Relaxed structures: Zr2N2Te

Biaxial strain was applied to Zr2N2Te in the (0001) plane. Positive strain is tensile. Indices refer to the conventional cell of the ordered crystal (P63/mmc). The atoms and the rest of the lattice relaxed, so that the only stress is the imposed one.

Zr2N2Te (P63/mmc), relaxed in MS-PBEl (VASP):
{"group": "P6_3/mmc", "cell": {"a": 3.703, "c": 14.112}, "sites": [["N", "4f", "1/3", "2/3", 0.5631], ["Te", "2b", 0, 0, 0.25], ["Zr", "4f", "1/3", "2/3", 0.0907]]}

Zr2N2Te (P63/mmc), -2% biaxial strain in the (0001) plane, relaxed in r2SCAN (our DFT code):
{"group": "P6_3/mmc", "cell": {"a": 3.631, "c": 14.295}, "sites": [["N", "4f", "1/3", "2/3", 0.5623], ["Te", "2b", 0, 0, 0.25], ["Zr", "4f", "1/3", "2/3", 0.0912]]}

Zr2N2Te (P63/mmc), -2% biaxial strain in the (0001) plane, relaxed in PBEsol (our DFT code):
{"group": "P6_3/mmc", "cell": {"a": 3.595, "c": 14.204}, "sites": [["N", "4f", "1/3", "2/3", 0.5626], ["Te", "2b", 0, 0, 0.25], ["Zr", "4f", "1/3", "2/3", 0.0911]]}

Zr2N2Te (P63/mmc), -2% biaxial strain in the (0001) plane, relaxed in r2SCAN+rVV10 (our DFT code):
{"group": "P6_3/mmc", "cell": {"a": 3.621, "c": 14.249}, "sites": [["N", "4f", "1/3", "2/3", 0.5624], ["Te", "2b", 0, 0, 0.25], ["Zr", "4f", "1/3", "2/3", 0.0915]]}

Zr2N2Te (P63/mmc), -2% biaxial strain in the (0001) plane, relaxed in MS-PBEl (VASP):
{"group": "P6_3/mmc", "cell": {"a": 3.629, "c": 14.331}, "sites": [["N", "4f", "1/3", "2/3", 0.5627], ["Te", "2b", 0, 0, 0.25], ["Zr", "4f", "1/3", "2/3", 0.0911]]}

Zr2N2Te (P63/mmc), -2% biaxial strain in the (0001) plane, relaxed in HSE06 (our DFT code):
{"group": "P6_3/mmc", "cell": {"a": 3.616, "c": 14.199}, "sites": [["N", "4f", "1/3", "2/3", 0.5623], ["Te", "2b", 0, 0, 0.25], ["Zr", "4f", "1/3", "2/3", 0.0914]]}

Zr2N2Te (P63/mmc), -1% biaxial strain in the (0001) plane, relaxed in r2SCAN (our DFT code):
{"group": "P6_3/mmc", "cell": {"a": 3.668, "c": 14.188}, "sites": [["N", "4f", "1/3", "2/3", 0.5624], ["Te", "2b", 0, 0, 0.25], ["Zr", "4f", "1/3", "2/3", 0.091]]}

Zr2N2Te (P63/mmc), -1% biaxial strain in the (0001) plane, relaxed in PBEsol (our DFT code):
{"group": "P6_3/mmc", "cell": {"a": 3.632, "c": 14.1}, "sites": [["N", "4f", "1/3", "2/3", 0.5629], ["Te", "2b", 0, 0, 0.25], ["Zr", "4f", "1/3", "2/3", 0.0908]]}

Zr2N2Te (P63/mmc), -1% biaxial strain in the (0001) plane, relaxed in r2SCAN+rVV10 (our DFT code):
{"group": "P6_3/mmc", "cell": {"a": 3.658, "c": 14.142}, "sites": [["N", "4f", "1/3", "2/3", 0.5626], ["Te", "2b", 0, 0, 0.25], ["Zr", "4f", "1/3", "2/3", 0.0913]]}

Zr2N2Te (P63/mmc), -1% biaxial strain in the (0001) plane, relaxed in MS-PBEl (VASP):
{"group": "P6_3/mmc", "cell": {"a": 3.666, "c": 14.22}, "sites": [["N", "4f", "1/3", "2/3", 0.5629], ["Te", "2b", 0, 0, 0.25], ["Zr", "4f", "1/3", "2/3", 0.0909]]}

Zr2N2Te (P63/mmc), -1% biaxial strain in the (0001) plane, relaxed in HSE06 (our DFT code):
{"group": "P6_3/mmc", "cell": {"a": 3.653, "c": 14.093}, "sites": [["N", "4f", "1/3", "2/3", 0.5625], ["Te", "2b", 0, 0, 0.25], ["Zr", "4f", "1/3", "2/3", 0.0912]]}

Zr2N2Te (P63/mmc), +1% biaxial strain in the (0001) plane, relaxed in r2SCAN (our DFT code):
{"group": "P6_3/mmc", "cell": {"a": 3.742, "c": 13.978}, "sites": [["N", "4f", "1/3", "2/3", 0.5627], ["Te", "2b", 0, 0, 0.25], ["Zr", "4f", "1/3", "2/3", 0.0906]]}

Zr2N2Te (P63/mmc), +1% biaxial strain in the (0001) plane, relaxed in PBEsol (our DFT code):
{"group": "P6_3/mmc", "cell": {"a": 3.705, "c": 13.884}, "sites": [["N", "4f", "1/3", "2/3", 0.5635], ["Te", "2b", 0, 0, 0.25], ["Zr", "4f", "1/3", "2/3", 0.0905]]}

Zr2N2Te (P63/mmc), +1% biaxial strain in the (0001) plane, relaxed in r2SCAN+rVV10 (our DFT code):
{"group": "P6_3/mmc", "cell": {"a": 3.732, "c": 13.933}, "sites": [["N", "4f", "1/3", "2/3", 0.5629], ["Te", "2b", 0, 0, 0.25], ["Zr", "4f", "1/3", "2/3", 0.091]]}

Zr2N2Te (P63/mmc), +1% biaxial strain in the (0001) plane, relaxed in MS-PBEl (VASP):
{"group": "P6_3/mmc", "cell": {"a": 3.74, "c": 14.004}, "sites": [["N", "4f", "1/3", "2/3", 0.5632], ["Te", "2b", 0, 0, 0.25], ["Zr", "4f", "1/3", "2/3", 0.0906]]}

Zr2N2Te (P63/mmc), +1% biaxial strain in the (0001) plane, relaxed in HSE06 (our DFT code):
{"group": "P6_3/mmc", "cell": {"a": 3.727, "c": 13.887}, "sites": [["N", "4f", "1/3", "2/3", 0.5627], ["Te", "2b", 0, 0, 0.25], ["Zr", "4f", "1/3", "2/3", 0.0908]]}

Zr2N2Te (P63/mmc), +2% biaxial strain in the (0001) plane, relaxed in r2SCAN (our DFT code):
{"group": "P6_3/mmc", "cell": {"a": 3.779, "c": 13.874}, "sites": [["N", "4f", "1/3", "2/3", 0.5628], ["Te", "2b", 0, 0, 0.25], ["Zr", "4f", "1/3", "2/3", 0.0905]]}

Zr2N2Te (P63/mmc), +2% biaxial strain in the (0001) plane, relaxed in PBEsol (our DFT code):
{"group": "P6_3/mmc", "cell": {"a": 3.742, "c": 13.775}, "sites": [["N", "4f", "1/3", "2/3", 0.5637], ["Te", "2b", 0, 0, 0.25], ["Zr", "4f", "1/3", "2/3", 0.0905]]}

Zr2N2Te (P63/mmc), +2% biaxial strain in the (0001) plane, relaxed in r2SCAN+rVV10 (our DFT code):
{"group": "P6_3/mmc", "cell": {"a": 3.769, "c": 13.829}, "sites": [["N", "4f", "1/3", "2/3", 0.563], ["Te", "2b", 0, 0, 0.25], ["Zr", "4f", "1/3", "2/3", 0.0908]]}

Zr2N2Te (P63/mmc), +2% biaxial strain in the (0001) plane, relaxed in MS-PBEl (VASP):
{"group": "P6_3/mmc", "cell": {"a": 3.778, "c": 13.896}, "sites": [["N", "4f", "1/3", "2/3", 0.5633], ["Te", "2b", 0, 0, 0.25], ["Zr", "4f", "1/3", "2/3", 0.0905]]}

Zr2N2Te (P63/mmc), +2% biaxial strain in the (0001) plane, relaxed in HSE06 (our DFT code):
{"group": "P6_3/mmc", "cell": {"a": 3.764, "c": 13.79}, "sites": [["N", "4f", "1/3", "2/3", 0.5628], ["Te", "2b", 0, 0, 0.25], ["Zr", "4f", "1/3", "2/3", 0.0906]]}

Zr2N2Te (P63/mmc), +2% biaxial strain in the (0001) plane, other dimensions held, relaxed in r2SCAN (our DFT code):
{"group": "P6_3/mmc", "cell": {"a": 3.779, "c": 14.083}, "sites": [["N", "4f", "1/3", "2/3", 0.5621], ["Te", "2b", 0, 0, 0.25], ["Zr", "4f", "1/3", "2/3", 0.0897]]}

Zr2N2Te (P63/mmc), +2% biaxial strain in the (0001) plane, other dimensions held, relaxed in PBEsol (our DFT code):
{"group": "P6_3/mmc", "cell": {"a": 3.742, "c": 13.993}, "sites": [["N", "4f", "1/3", "2/3", 0.563], ["Te", "2b", 0, 0, 0.25], ["Zr", "4f", "1/3", "2/3", 0.0896]]}

Zr2N2Te (P63/mmc), +2% biaxial strain in the (0001) plane, other dimensions held, relaxed in r2SCAN+rVV10 (our DFT code):
{"group": "P6_3/mmc", "cell": {"a": 3.769, "c": 14.037}, "sites": [["N", "4f", "1/3", "2/3", 0.5624], ["Te", "2b", 0, 0, 0.25], ["Zr", "4f", "1/3", "2/3", 0.0901]]}

Zr2N2Te (P63/mmc), +2% biaxial strain in the (0001) plane, other dimensions held, relaxed in MS-PBEl (VASP):
{"group": "P6_3/mmc", "cell": {"a": 3.778, "c": 14.11}, "sites": [["N", "4f", "1/3", "2/3", 0.5626], ["Te", "2b", 0, 0, 0.25], ["Zr", "4f", "1/3", "2/3", 0.0896]]}

Zr2N2Te (P63/mmc), +2% biaxial strain in the (0001) plane, other dimensions held, relaxed in HSE06 (our DFT code):
{"group": "P6_3/mmc", "cell": {"a": 3.764, "c": 13.986}, "sites": [["N", "4f", "1/3", "2/3", 0.5622], ["Te", "2b", 0, 0, 0.25], ["Zr", "4f", "1/3", "2/3", 0.0899]]}
